Relaxed crystal structures

TmZr2Pb (Cmcm), relaxed in r2SCAN:
{"group": "Cmcm", "cell": {"a": 4.38, "b": 21.275, "c": 4.398}, "sites": [["Tm", "4c", 0, 0.1886, 0.25], ["Zr", "4c", 0, 0.5525, 0.25], ["Zr", "4c", 0, 0.9455, 0.25], ["Pb", "4c", 0, 0.3358, 0.25]]}

Zr2BeAs (P21/m), relaxed in r2SCAN:
{"group": "P2_1/m", "cell": {"a": 5.29, "b": 3.63, "c": 7.545, "beta": 110.05}, "sites": [["Zr", "2e", 0.2149, 0.25, 0.4231], ["Zr", "2e", 0.7284, 0.25, 0.9301], ["Be", "2e", 0.1345, 0.25, 0.7865], ["As", "2e", 0.6466, 0.25, 0.2839]]}

TmZr2Sn (Cmcm), relaxed in r2SCAN:
{"group": "Cmcm", "cell": {"a": 4.358, "b": 21.124, "c": 4.368}, "sites": [["Tm", "4c", 0, 0.1897, 0.25], ["Zr", "4c", 0, 0.5535, 0.25], ["Zr", "4c", 0, 0.9445, 0.25], ["Sn", "4c", 0, 0.3374, 0.25]]}

CeZr2Pb (Cmcm), relaxed in r2SCAN:
{"group": "Cmcm", "cell": {"a": 4.491, "b": 22.169, "c": 4.493}, "sites": [["Ce", "4c", 0, 0.192, 0.25], ["Zr", "4c", 0, 0.5492, 0.25], ["Zr", "4c", 0, 0.9503, 0.25], ["Pb", "4c", 0, 0.3464, 0.25]]}

MgZr6Sn (P-6m2), relaxed in r2SCAN:
{"group": "P-6m2", "cell": {"a": 6.329, "c": 5.167}, "sites": [["Mg", "1a", 0, 0, 0], ["Zr", "3j", 0.4965, 0.5035, 0], ["Zr", "3k", 0.8339, 0.1661, 0.5], ["Sn", "1d", "1/3", "2/3", 0.5]]}

Hf2AlSi (Amm2), relaxed in r2SCAN:
{"group": "Amm2", "cell": {"a": 3.81, "b": 3.746, "c": 10.069}, "sites": [["Hf", "2a", 0, 0, 0], ["Hf", "2b", 0.5, 0, 0.2956], ["Al", "2a", 0, 0, 0.7249], ["Si", "2b", 0.5, 0, 0.5694]]}
